Relaxed structures from a DFT study of the 180° domain wall on (21-30) in wurtzite Zn0.750Mg0.250O

They can include metastable forms and reference structures, such as a clean host or a free molecule. Learned potentials proposed many of the starting structures, and made any amorphous part.

The alloy with the wall at one place (27 Mg, 108 O and 81 Zn atoms), relaxed in r2SCAN+rVV10:
216
Lattice="10.3378 0 -0.0032 0 8.5591 0.0018 -0.0092 3.0518 28.7345" pbc="T T T"
O 2.867 0.239 0.399
O 7.98 0.231 0.385
Mg 4.86 0.256 0.391
Zn 10.018 0.255 0.394
O 5.428 2.073 0.746
Zn 7.461 2.063 0.749
Zn 2.279 2.043 0.758
O 0.245 2.068 0.755
Zn 10.04 5.748 1.483
O 2.817 5.752 1.474
Zn 4.85 5.771 1.482
O 8.012 5.752 1.46
O 0.25 7.596 1.812
Zn 2.231 7.577 1.781
O 5.46 7.592 1.794
Mg 7.42 7.572 1.8
O 2.859 2.699 2.505
Zn 4.838 2.688 2.494
O 8.022 2.692 2.509
Zn 9.999 2.712 2.501
O 0.298 4.528 2.875
Mg 2.259 4.524 2.859
O 5.423 4.529 2.873
Zn 7.405 4.528 2.853
O 2.837 8.194 3.564
Zn 4.814 8.187 3.557
O 8.044 8.191 3.554
Mg 10.01 8.218 3.581
O 0.272 1.483 3.919
Zn 2.248 1.478 3.917
O 5.434 1.463 3.917
Zn 7.414 1.455 3.925
O 2.831 5.131 4.631
O 8.037 5.126 4.622
Mg 10.002 5.137 4.617
Zn 4.804 5.134 4.65
O 0.261 6.969 4.966
Zn 2.238 6.974 4.99
O 5.435 6.969 4.973
Zn 7.417 6.962 4.959
O 2.848 2.079 5.691
Zn 4.824 2.071 5.687
O 8.01 2.086 5.687
Zn 9.989 2.094 5.674
O 0.244 3.929 6.045
Zn 2.223 3.908 6.044
O 5.443 3.91 6.042
Mg 7.406 3.92 6.028
O 2.853 7.592 6.749
Zn 4.832 7.596 6.739
O 8.019 7.568 6.735
Zn 10.002 7.561 6.738
Mg 7.428 0.838 7.073
O 0.242 0.856 7.098
Zn 2.217 0.862 7.104
O 5.461 0.86 7.1
O 2.835 4.524 7.808
Zn 4.814 4.53 7.801
O 8.036 4.517 7.788
Mg 10.003 4.522 7.811
Zn 7.413 6.348 8.159
O 0.26 6.352 8.167
Zn 2.234 6.366 8.152
O 5.431 6.362 8.156
O 7.999 1.46 8.843
O 2.867 1.468 8.858
Mg 4.831 1.466 8.851
Zn 9.978 1.475 8.874
O 0.263 3.302 9.218
Zn 2.236 3.293 9.224
O 5.428 3.297 9.206
Zn 7.409 3.306 9.207
O 2.835 6.968 9.929
Zn 4.815 6.966 9.929
O 8.036 6.962 9.925
Mg 10.002 6.985 9.916
O 0.264 8.808 10.273
Zn 2.236 8.813 10.268
O 5.427 8.805 10.259
Zn 7.406 8.796 10.266
O 2.844 3.907 10.988
Zn 4.817 3.932 10.96
O 8.015 3.91 10.973
Zn 9.993 3.892 10.989
O 0.242 5.749 11.327
Zn 2.218 5.733 11.332
O 5.449 5.748 11.333
Mg 7.415 5.737 11.323
O 2.849 9.415 12.038
Zn 4.825 9.394 12.036
O 8.011 9.413 12.035
Zn 9.986 9.44 12.026
O 0.296 2.691 12.403
Mg 2.256 2.682 12.396
O 5.408 2.689 12.383
Zn 7.389 2.685 12.378
Zn 9.995 6.35 13.117
O 2.84 6.354 13.102
Zn 4.815 6.365 13.098
O 8.014 6.357 13.078
O 0.21 8.2 13.446
Zn 2.244 8.182 13.415
O 5.45 8.18 13.42
Mg 7.451 8.179 13.439
Zn 4.853 3.339 14.137
O 8.005 3.304 14.129
Mg 10.003 3.324 14.129
O 2.818 3.308 14.153
O 0.228 5.132 14.522
Zn 2.262 5.128 14.51
O 5.42 5.147 14.504
Zn 7.454 5.125 14.476
Zn 0.277 8.849 15.312
O 2.314 8.814 15.28
Zn 5.461 8.801 15.281
O 7.494 8.806 15.283
O 4.941 2.077 15.649
Mg 8.027 2.063 15.649
Zn 2.905 2.058 15.672
O 10.028 2.094 15.654
Mg 0.283 5.775 16.368
O 2.283 5.761 16.37
Zn 5.486 5.762 16.366
O 7.523 5.75 16.35
Zn 2.909 7.576 16.668
O 4.885 7.586 16.689
Zn 8.075 7.604 16.696
O 10.056 7.601 16.703
Mg 0.314 2.689 17.399
O 2.282 2.698 17.402
Zn 5.511 2.71 17.42
O 7.484 2.696 17.41
Zn 2.912 4.531 17.745
O 4.886 4.537 17.756
Zn 8.091 4.527 17.776
O 10.068 4.524 17.753
Mg 5.484 8.206 18.446
Zn 0.346 8.213 18.468
O 2.327 8.205 18.454
O 7.448 8.191 18.471
O 4.894 10.036 18.818
Zn 8.089 10.014 18.817
O 10.066 10.04 18.821
Zn 2.924 10.05 18.819
Zn 0.329 5.147 19.524
O 2.309 5.139 19.522
Zn 5.498 5.144 19.529
O 7.474 5.155 19.53
Zn 2.93 6.972 19.865
O 4.91 6.989 19.869
Mg 8.088 6.984 19.875
O 10.052 6.983 19.869
Mg 0.309 10.639 20.589
O 2.276 10.645 20.575
Zn 5.507 10.645 20.586
O 7.489 10.635 20.593
Zn 2.916 3.908 20.931
O 4.892 3.919 20.941
Zn 8.077 3.922 20.933
O 10.054 3.913 20.926
Zn 0.352 7.589 21.631
O 2.329 7.577 21.642
Mg 5.487 7.578 21.645
O 7.454 7.58 21.631
Zn 2.925 9.43 21.968
O 4.9 9.414 21.993
Zn 8.085 9.4 22.021
O 10.06 9.416 21.993
Zn 0.321 4.525 22.689
O 2.297 4.529 22.691
Zn 5.493 4.543 22.718
O 7.473 4.537 22.702
Zn 8.088 6.377 23.049
O 10.069 6.367 23.046
Mg 2.898 6.347 23.062
O 4.863 6.373 23.054
Zn 0.34 10.029 23.754
O 2.319 10.022 23.753
Mg 5.482 10.04 23.753
O 7.452 10.032 23.77
Zn 2.917 3.304 24.085
O 4.892 3.31 24.12
Zn 8.086 3.305 24.108
O 10.059 3.303 24.106
Zn 0.335 6.972 24.822
O 2.306 6.978 24.814
Zn 5.482 7.001 24.82
O 7.467 6.983 24.813
Mg 2.9 8.805 25.171
O 4.868 8.834 25.173
Zn 8.098 8.812 25.173
O 10.072 8.812 25.175
Zn 0.337 3.919 25.874
O 2.314 3.922 25.866
Mg 5.471 3.939 25.885
O 7.438 3.925 25.861
Zn 8.069 5.747 26.223
O 10.044 5.745 26.219
Zn 2.903 5.764 26.245
O 4.883 5.767 26.236
Zn 0.34 9.442 26.95
O 2.316 9.413 26.937
Mg 5.487 9.421 26.945
O 7.453 9.415 26.937
Zn 8.04 11.253 27.242
Zn 2.891 11.243 27.257
O 4.923 11.254 27.273
O 10.066 11.259 27.265
Zn 0.28 6.374 27.972
O 2.307 6.374 27.995
Zn 5.448 6.414 27.995
O 7.488 6.382 27.977
O 4.855 8.219 28.34
Zn 8.064 8.193 28.331
O 10.102 8.206 28.346
Mg 2.859 8.194 28.361

The alloy with the wall at one place (27 Mg, 108 O and 81 Zn atoms), relaxed in r2SCAN+rVV10:
216
Lattice="10.3378 0 -0.001 0 8.5591 0.0018 -0.0031 3.0518 28.7331" pbc="T T T"
O 7.99 0.249 0.38
O 2.834 0.256 0.379
Zn 4.863 0.269 0.401
Zn 10.03 0.262 0.392
O 0.203 2.091 0.749
Zn 2.247 2.064 0.741
O 5.452 2.078 0.758
Mg 7.445 2.059 0.77
O 2.81 5.758 1.449
Zn 4.849 5.761 1.464
O 8.027 5.755 1.471
Mg 10.026 5.776 1.468
O 0.266 7.601 1.8
Zn 2.239 7.598 1.789
O 5.431 7.586 1.793
Zn 7.414 7.582 1.772
O 2.829 2.695 2.496
Zn 4.806 2.705 2.496
O 8.046 2.697 2.507
Mg 10.01 2.693 2.519
O 0.261 4.528 2.853
Zn 2.232 4.538 2.864
O 5.431 4.531 2.858
Zn 7.412 4.518 2.857
O 2.869 8.194 3.559
Mg 4.834 8.195 3.555
O 7.996 8.203 3.562
Zn 9.976 8.223 3.557
O 0.259 1.483 3.936
Zn 2.228 1.453 3.915
O 5.423 1.473 3.905
Zn 7.4 1.494 3.917
O 8.021 5.138 4.624
Zn 10 5.132 4.625
O 2.847 5.152 4.626
Zn 4.825 5.163 4.626
O 0.238 6.985 4.978
Zn 2.217 6.994 4.976
O 5.457 6.989 4.963
Mg 7.423 6.964 4.965
O 2.835 2.078 5.681
Zn 4.819 2.09 5.669
O 8.041 2.081 5.685
Mg 10.007 2.074 5.702
O 0.263 3.91 6.04
Zn 2.241 3.92 6.035
O 5.431 3.922 6.029
Zn 7.408 3.908 6.025
O 2.862 7.574 6.742
Mg 4.829 7.584 6.715
O 7.995 7.581 6.735
Zn 9.973 7.583 6.763
Zn 2.238 0.847 7.105
O 0.26 0.856 7.11
O 5.419 0.856 7.079
Zn 7.393 0.864 7.082
O 2.848 4.53 7.797
Zn 4.827 4.524 7.804
O 8.012 4.537 7.794
Zn 9.987 4.539 7.798
O 5.408 6.375 8.148
O 0.279 6.363 8.157
Mg 2.245 6.355 8.15
Zn 7.386 6.365 8.159
Mg 4.838 1.486 8.832
O 2.868 1.461 8.865
O 7.996 1.472 8.86
Zn 9.975 1.462 8.874
O 0.254 3.304 9.21
Zn 2.231 3.291 9.192
O 5.426 3.309 9.217
Zn 7.398 3.317 9.2
O 2.831 6.982 9.909
Zn 4.811 6.987 9.926
O 8.012 6.979 9.916
Zn 9.985 6.981 9.913
O 0.272 8.809 10.281
Mg 2.239 8.814 10.276
O 5.403 8.831 10.267
Zn 7.376 8.801 10.266
O 2.866 3.92 10.956
Mg 4.833 3.937 10.975
O 8.009 3.927 10.972
Zn 9.989 3.919 10.981
Zn 2.244 5.745 11.33
O 0.262 5.751 11.325
O 5.432 5.763 11.333
Zn 7.405 5.764 11.337
O 2.872 9.407 12.03
Mg 4.836 9.437 12.048
O 7.992 9.418 12.04
Zn 9.969 9.422 12.043
Zn 2.28 2.676 12.336
O 0.249 2.687 12.371
O 5.39 2.706 12.367
Zn 7.418 2.7 12.362
O 2.816 6.381 13.084
Zn 4.853 6.395 13.088
O 8.011 6.373 13.086
Zn 10.041 6.395 13.078
O 0.275 8.209 13.436
Mg 2.271 8.208 13.444
Zn 7.427 8.174 13.446
O 5.39 8.216 13.457
Zn 0.319 3.303 14.235
O 2.355 3.286 14.215
Mg 5.458 3.32 14.219
O 7.453 3.298 14.236
Zn 2.868 5.119 14.588
O 4.903 5.133 14.586
Zn 8.051 5.099 14.584
O 10.083 5.122 14.579
Zn 0.308 8.833 15.303
O 2.341 8.802 15.304
Zn 5.472 8.805 15.335
O 7.499 8.817 15.294
Zn 2.93 2.065 15.642
O 4.911 2.09 15.635
Mg 8.086 2.08 15.609
O 10.046 2.096 15.641
Zn 0.329 5.752 16.334
O 2.307 5.756 16.343
Zn 5.505 5.759 16.327
O 7.481 5.75 16.337
Mg 2.911 7.583 16.704
O 4.873 7.577 16.713
Zn 8.1 7.582 16.668
O 10.081 7.593 16.698
Mg 0.331 2.708 17.405
O 2.294 2.691 17.4
Zn 5.523 2.696 17.408
O 7.502 2.691 17.384
Zn 2.922 4.517 17.745
O 4.898 4.528 17.746
Zn 8.085 4.533 17.764
O 10.065 4.533 17.754
Mg 0.325 8.189 18.477
O 2.291 8.187 18.46
Zn 5.53 8.197 18.457
O 7.503 8.187 18.451
Zn 2.918 10.019 18.806
O 4.896 10.025 18.805
Zn 8.096 10.03 18.81
O 10.076 10.029 18.799
O 2.317 5.148 19.513
Zn 5.507 5.128 19.509
O 7.483 5.131 19.529
Zn 0.336 5.157 19.523
Zn 2.942 6.987 19.874
O 4.92 6.976 19.879
Mg 8.072 6.962 19.863
O 10.037 6.981 19.874
Zn 0.328 10.641 20.577
O 2.311 10.639 20.574
Zn 5.505 10.631 20.57
O 7.482 10.634 20.575
Zn 2.929 3.913 20.912
O 4.907 3.911 20.932
Mg 8.086 3.902 20.926
O 10.052 3.918 20.928
Mg 0.322 7.576 21.627
O 2.29 7.587 21.63
O 7.498 7.572 21.635
Zn 5.52 7.591 21.658
Zn 2.924 9.415 21.99
O 4.897 9.421 21.997
Zn 8.094 9.414 21.988
O 10.074 9.409 21.992
Zn 0.35 4.527 22.695
O 2.33 4.525 22.69
Mg 5.487 4.528 22.697
O 7.451 4.517 22.674
Zn 2.918 6.378 23.04
O 4.893 6.356 23.049
O 10.067 6.359 23.039
Zn 8.089 6.334 23.058
Mg 0.322 10.03 23.755
O 2.288 10.023 23.752
Zn 5.52 10.037 23.76
O 7.499 10.024 23.765
Zn 2.922 3.284 24.106
O 4.895 3.307 24.103
Zn 8.087 3.324 24.092
O 10.064 3.301 24.094
Zn 0.334 6.978 24.806
O 2.315 6.966 24.816
Zn 5.501 6.963 24.813
O 7.473 6.963 24.81
Zn 2.93 8.802 25.148
O 4.907 8.805 25.169
Mg 8.075 8.784 25.172
O 10.04 8.808 25.155
Zn 0.329 3.91 25.864
O 2.309 3.919 25.866
Zn 5.504 3.918 25.869
O 7.476 3.908 25.87
Mg 2.911 5.744 26.227
O 4.873 5.746 26.231
Zn 8.091 5.736 26.211
O 10.07 5.747 26.217
Zn 0.322 9.414 26.933
O 2.305 9.411 26.92
O 7.474 9.414 26.925
Zn 5.5 9.414 26.953
Zn 2.886 11.235 27.246
Mg 8.051 11.238 27.271
O 10.049 11.245 27.255
O 4.924 11.25 27.275
Mg 0.281 6.39 27.972
O 2.274 6.368 27.955
Zn 5.495 6.383 27.964
O 7.536 6.36 27.987
Zn 2.863 8.169 28.325
O 4.895 8.183 28.339
Zn 8.051 8.199 28.329
O 10.088 8.208 28.35

The alloy with the wall at one place (27 Mg, 108 O and 81 Zn atoms), relaxed in r2SCAN+rVV10:
216
Lattice="10.3378 0 0 0 8.5591 0 -0.006 3.0577 28.7325" pbc="T T T"
O 7.991 0.25 0.381
O 2.835 0.257 0.379
Zn 4.864 0.27 0.401
Zn 10.03 0.262 0.393
O 0.204 2.092 0.749
Zn 2.248 2.065 0.741
O 5.453 2.079 0.759
Mg 7.446 2.06 0.77
O 2.811 5.758 1.451
Zn 4.85 5.761 1.466
O 8.028 5.756 1.474
Mg 10.027 5.776 1.47
O 0.268 7.602 1.8
Zn 2.24 7.599 1.788
O 5.432 7.586 1.793
Zn 7.415 7.583 1.772
O 2.83 2.696 2.496
Zn 4.807 2.706 2.496
O 8.047 2.698 2.508
Mg 10.011 2.695 2.52
O 0.262 4.529 2.855
Zn 2.234 4.539 2.867
O 5.432 4.532 2.86
Zn 7.413 4.518 2.859
O 2.871 8.195 3.558
Mg 4.836 8.196 3.554
O 7.997 8.204 3.562
Zn 9.978 8.225 3.557
O 0.261 1.485 3.935
Zn 2.23 1.455 3.914
O 5.424 1.475 3.905
Zn 7.401 1.495 3.917
O 8.022 5.138 4.627
Zn 10.002 5.132 4.628
O 2.849 5.152 4.629
Zn 4.827 5.163 4.629
O 0.24 6.985 4.975
Zn 2.219 6.994 4.974
O 5.459 6.99 4.962
Mg 7.425 6.965 4.963
O 2.837 2.081 5.68
Zn 4.821 2.093 5.668
O 8.043 2.083 5.684
Mg 10.009 2.077 5.701
O 0.265 3.911 6.044
Zn 2.243 3.922 6.039
O 5.433 3.923 6.034
Zn 7.411 3.909 6.029
O 2.865 7.575 6.739
Mg 4.832 7.585 6.714
O 7.997 7.581 6.733
Zn 9.975 7.583 6.762
Zn 2.241 0.848 7.103
O 0.263 0.856 7.105
O 5.421 0.857 7.077
Zn 7.394 0.865 7.08
O 2.85 4.53 7.803
Zn 4.83 4.524 7.811
O 8.014 4.535 7.8
Zn 9.991 4.54 7.805
Mg 2.248 6.357 8.146
O 5.409 6.376 8.145
O 0.283 6.366 8.154
Zn 7.386 6.365 8.153
Mg 4.838 1.486 8.829
O 2.869 1.46 8.862
O 8 1.471 8.856
Zn 9.976 1.467 8.864
O 0.258 3.302 9.214
Zn 2.235 3.287 9.197
O 5.427 3.307 9.225
Zn 7.397 3.312 9.205
O 2.835 6.987 9.905
Zn 4.819 6.984 9.932
O 8.019 6.984 9.908
Zn 9.992 6.983 9.916
O 0.279 8.813 10.273
Mg 2.244 8.817 10.282
O 5.41 8.83 10.261
Zn 7.383 8.804 10.27
O 2.87 3.918 10.963
Mg 4.837 3.941 10.987
O 8.014 3.918 10.978
Zn 9.995 3.923 10.988
Zn 2.272 5.74 11.296
O 0.237 5.751 11.311
O 5.42 5.762 11.322
Zn 7.445 5.756 11.302
O 2.871 9.425 12.014
Mg 4.875 9.446 12.034
O 7.967 9.426 12.034
Zn 10.001 9.455 12.003
O 0.257 2.698 12.386
Zn 2.291 2.675 12.357
O 5.396 2.712 12.382
Zn 7.425 2.701 12.385
Zn 0.292 6.362 13.176
O 2.32 6.367 13.159
Zn 5.463 6.388 13.189
O 7.5 6.355 13.171
Mg 2.878 8.186 13.528
O 4.881 8.193 13.539
Zn 8.064 8.159 13.545
O 10.099 8.198 13.518
O 2.361 3.293 14.231
Mg 5.459 3.319 14.235
Zn 0.327 3.298 14.257
O 7.456 3.303 14.254
Zn 2.905 5.141 14.56
O 4.885 5.145 14.576
Zn 8.084 5.115 14.56
O 10.061 5.128 14.574
Zn 0.346 8.83 15.277
O 2.319 8.798 15.29
Zn 5.507 8.788 15.288
O 7.483 8.812 15.282
O 4.914 2.077 15.639
Mg 8.084 2.081 15.621
Zn 2.936 2.068 15.651
O 10.046 2.091 15.651
O 7.482 5.75 16.335
Zn 0.334 5.754 16.342
O 2.311 5.756 16.338
Zn 5.507 5.761 16.337
Mg 2.91 7.584 16.71
O 4.875 7.581 16.705
Zn 8.105 7.578 16.677
O 10.084 7.596 16.696
Mg 0.33 2.703 17.411
O 2.294 2.686 17.405
Zn 5.521 2.686 17.41
O 7.5 2.688 17.393
Zn 2.919 4.517 17.739
O 4.896 4.522 17.743
Zn 8.083 4.533 17.76
O 10.065 4.53 17.753
Zn 5.527 8.196 18.448
Mg 0.322 8.188 18.476
O 2.289 8.188 18.461
O 7.501 8.188 18.451
Zn 2.918 10.018 18.815
O 4.894 10.022 18.812
Zn 8.095 10.029 18.819
O 10.075 10.027 18.808
O 2.316 5.146 19.51
Zn 5.506 5.126 19.506
O 7.482 5.13 19.528
Zn 0.334 5.156 19.523
Zn 2.942 6.985 19.873
O 4.92 6.975 19.876
Mg 8.069 6.96 19.863
O 10.034 6.98 19.875
Zn 0.327 10.64 20.583
O 2.31 10.639 20.58
Zn 5.504 10.63 20.574
O 7.48 10.634 20.581
Zn 2.927 3.914 20.912
O 4.906 3.912 20.932
Mg 8.085 3.903 20.927
O 10.051 3.919 20.929
Mg 0.32 7.575 21.627
O 2.288 7.586 21.629
O 7.496 7.571 21.635
Zn 5.518 7.589 21.656
Zn 2.922 9.414 21.993
O 4.896 9.419 22
Zn 8.092 9.412 21.992
O 10.073 9.407 21.997
Zn 0.349 4.527 22.695
O 2.329 4.526 22.69
Mg 5.486 4.528 22.697
O 7.45 4.517 22.674
Zn 2.917 6.379 23.041
O 4.892 6.356 23.049
O 10.066 6.359 23.041
Zn 8.088 6.334 23.058
Mg 0.321 10.029 23.758
O 2.287 10.022 23.754
Zn 5.519 10.037 23.763
O 7.498 10.023 23.768
Zn 2.921 3.285 24.106
O 4.894 3.307 24.103
Zn 8.086 3.325 24.093
O 10.063 3.301 24.095
Zn 0.333 6.978 24.806
O 2.314 6.966 24.816
Zn 5.5 6.963 24.813
O 7.472 6.964 24.811
Zn 2.93 8.802 25.15
O 4.906 8.805 25.171
Mg 8.074 8.784 25.175
O 10.039 8.807 25.158
Zn 0.329 3.91 25.864
O 2.308 3.919 25.867
Zn 5.503 3.918 25.869
O 7.475 3.908 25.871
Mg 2.911 5.745 26.228
O 4.873 5.747 26.232
Zn 8.091 5.737 26.211
O 10.07 5.748 26.218
Zn 0.322 9.415 26.935
O 2.305 9.411 26.922
O 7.474 9.414 26.927
Zn 5.499 9.414 26.955
Zn 2.886 11.236 27.246
Mg 8.051 11.239 27.272
O 10.049 11.245 27.256
O 4.925 11.251 27.276
Mg 0.28 6.391 27.972
O 2.274 6.369 27.955
Zn 5.496 6.384 27.964
O 7.536 6.361 27.987
Zn 2.864 8.17 28.327
O 4.896 8.183 28.342
Zn 8.052 8.199 28.331
O 10.088 8.209 28.353

The alloy with the wall at one place (27 Mg, 108 O and 81 Zn atoms), relaxed in r2SCAN+rVV10:
216
Lattice="10.3378 0 0 0 8.5591 0 -0.006 3.0577 28.7325" pbc="T T T"
O 7.993 0.248 0.383
O 2.837 0.255 0.382
Zn 4.865 0.269 0.404
Zn 10.032 0.261 0.396
Zn 2.249 2.064 0.743
O 0.206 2.091 0.75
O 5.455 2.078 0.76
Mg 7.447 2.059 0.771
O 2.812 5.757 1.453
Zn 4.852 5.761 1.468
O 8.03 5.755 1.474
Mg 10.029 5.775 1.472
O 0.269 7.601 1.803
Zn 2.242 7.598 1.792
O 5.434 7.585 1.796
Zn 7.416 7.582 1.775
O 2.832 2.695 2.497
Zn 4.809 2.705 2.497
O 8.049 2.697 2.508
Mg 10.013 2.693 2.522
O 0.264 4.528 2.856
Zn 2.235 4.538 2.869
O 5.434 4.53 2.861
Zn 7.415 4.518 2.859
O 2.872 8.194 3.563
Mg 4.837 8.195 3.558
O 7.999 8.203 3.565
Zn 9.98 8.223 3.562
O 0.262 1.483 3.937
Zn 2.232 1.454 3.916
O 5.426 1.473 3.905
Zn 7.403 1.494 3.918
O 8.024 5.138 4.626
Zn 10.004 5.131 4.629
O 2.85 5.152 4.631
Zn 4.828 5.162 4.629
O 0.241 6.984 4.981
Zn 2.22 6.993 4.98
O 5.46 6.989 4.966
Mg 7.426 6.964 4.967
O 2.838 2.08 5.682
Zn 4.822 2.092 5.668
O 8.044 2.083 5.684
Mg 10.011 2.075 5.703
O 0.267 3.91 6.044
Zn 2.244 3.922 6.043
O 5.434 3.922 6.033
Zn 7.412 3.909 6.027
O 2.866 7.574 6.746
Mg 4.833 7.582 6.718
O 7.999 7.58 6.737
Zn 9.976 7.582 6.768
Zn 2.242 0.848 7.105
O 0.264 0.855 7.108
O 5.423 0.856 7.076
Zn 7.396 0.864 7.079
O 2.851 4.531 7.806
Zn 4.83 4.526 7.807
O 8.017 4.538 7.795
Zn 9.992 4.54 7.804
O 0.284 6.364 8.163
Mg 2.249 6.358 8.157
O 5.411 6.376 8.153
Zn 7.39 6.365 8.162
Mg 4.84 1.487 8.826
O 2.873 1.464 8.863
O 8 1.474 8.854
Zn 9.979 1.463 8.872
O 0.26 3.302 9.214
Zn 2.239 3.292 9.206
O 5.43 3.308 9.219
Zn 7.403 3.318 9.202
O 2.834 6.986 9.918
Zn 4.816 6.986 9.935
O 8.017 6.98 9.919
Zn 9.992 6.98 9.924
O 0.277 8.812 10.278
Mg 2.244 8.823 10.279
O 5.407 8.835 10.263
Zn 7.381 8.805 10.259
O 2.866 3.913 10.973
Mg 4.836 3.936 10.973
O 8.013 3.925 10.972
Zn 9.991 3.921 10.979
Zn 2.246 5.742 11.327
O 0.265 5.751 11.334
O 5.431 5.761 11.34
Zn 7.403 5.762 11.33
O 2.874 9.416 12.033
Mg 4.839 9.435 12.041
O 7.998 9.421 12.03
Zn 9.973 9.414 12.038
O 0.267 2.689 12.391
Zn 2.248 2.686 12.393
O 5.417 2.709 12.382
Zn 7.388 2.705 12.382
O 2.845 6.365 13.101
Zn 4.826 6.371 13.12
O 8.034 6.368 13.092
Zn 10.011 6.376 13.109
O 0.281 8.2 13.425
Mg 2.278 8.204 13.434
O 5.388 8.209 13.444
Zn 7.424 8.182 13.426
O 2.882 3.31 14.141
Mg 4.879 3.334 14.148
O 7.962 3.307 14.147
Zn 10.006 3.32 14.134
O 0.242 5.13 14.502
Zn 2.278 5.113 14.49
Zn 7.457 5.143 14.491
O 5.428 5.152 14.512
Zn 0.305 8.838 15.285
O 2.345 8.805 15.293
Zn 5.472 8.796 15.319
O 7.497 8.797 15.282
O 4.964 2.08 15.648
Mg 8.043 2.054 15.645
Zn 2.917 2.053 15.662
O 10.037 2.076 15.661
O 2.327 5.755 16.35
O 7.511 5.749 16.361
Zn 0.295 5.755 16.368
Zn 5.482 5.764 16.373
Mg 2.91 7.579 16.694
O 4.87 7.58 16.713
Zn 8.106 7.576 16.665
O 10.088 7.597 16.694
Mg 0.332 2.702 17.397
O 2.297 2.688 17.398
Zn 5.522 2.693 17.417
O 7.498 2.69 17.406
Zn 2.915 4.52 17.739
O 4.893 4.522 17.757
Zn 8.088 4.529 17.77
O 10.069 4.524 17.764
Mg 0.329 8.19 18.475
O 2.294 8.187 18.455
Zn 5.535 8.201 18.457
O 7.507 8.189 18.45
Zn 2.919 10.015 18.812
O 4.894 10.023 18.816
Zn 8.105 10.026 18.824
O 10.083 10.029 18.805
O 2.32 5.144 19.517
Zn 5.511 5.127 19.519
O 7.486 5.129 19.537
Zn 0.341 5.154 19.532
Zn 2.945 6.985 19.87
O 4.924 6.976 19.878
Mg 8.074 6.961 19.862
O 10.04 6.98 19.872
Zn 0.331 10.64 20.582
O 2.314 10.638 20.578
Zn 5.509 10.629 20.578
O 7.485 10.633 20.584
Zn 2.932 3.912 20.916
O 4.91 3.909 20.939
Mg 8.089 3.901 20.933
O 10.055 3.917 20.935
Mg 0.324 7.574 21.627
O 2.293 7.585 21.627
O 7.501 7.57 21.635
Zn 5.523 7.589 21.658
Zn 2.926 9.412 21.993
O 4.899 9.417 22.002
Zn 8.097 9.411 21.994
O 10.078 9.407 21.997
Zn 0.353 4.526 22.7
O 2.333 4.524 22.694
Mg 5.49 4.527 22.703
O 7.454 4.516 22.68
Zn 2.921 6.378 23.04
O 4.896 6.355 23.05
O 10.07 6.359 23.041
Zn 8.092 6.333 23.06
Mg 0.325 10.028 23.758
O 2.291 10.021 23.754
Zn 5.523 10.035 23.765
O 7.501 10.022 23.77
Zn 2.925 3.283 24.11
O 4.897 3.305 24.107
Zn 8.089 3.323 24.097
O 10.066 3.299 24.099
Zn 0.337 6.977 24.807
O 2.317 6.965 24.816
Zn 5.504 6.962 24.815
O 7.475 6.963 24.812
Zn 2.933 8.801 25.151
O 4.909 8.803 25.173
Mg 8.078 8.782 25.177
O 10.043 8.806 25.159
Zn 0.332 3.909 25.868
O 2.311 3.917 25.869
Zn 5.506 3.917 25.873
O 7.478 3.907 25.874
Mg 2.913 5.744 26.229
O 4.875 5.746 26.233
Zn 8.094 5.736 26.213
O 10.073 5.746 26.219
Zn 0.325 9.414 26.936
O 2.308 9.41 26.923
O 7.476 9.413 26.929
Zn 5.502 9.413 26.957
Zn 2.888 11.234 27.25
O 4.927 11.249 27.279
Mg 8.053 11.237 27.275
O 10.051 11.244 27.259
Mg 0.283 6.39 27.974
O 2.276 6.367 27.956
Zn 5.498 6.383 27.965
O 7.538 6.36 27.988
Zn 2.865 8.168 28.328
O 4.897 8.182 28.343
Zn 8.054 8.198 28.333
O 10.091 8.207 28.355
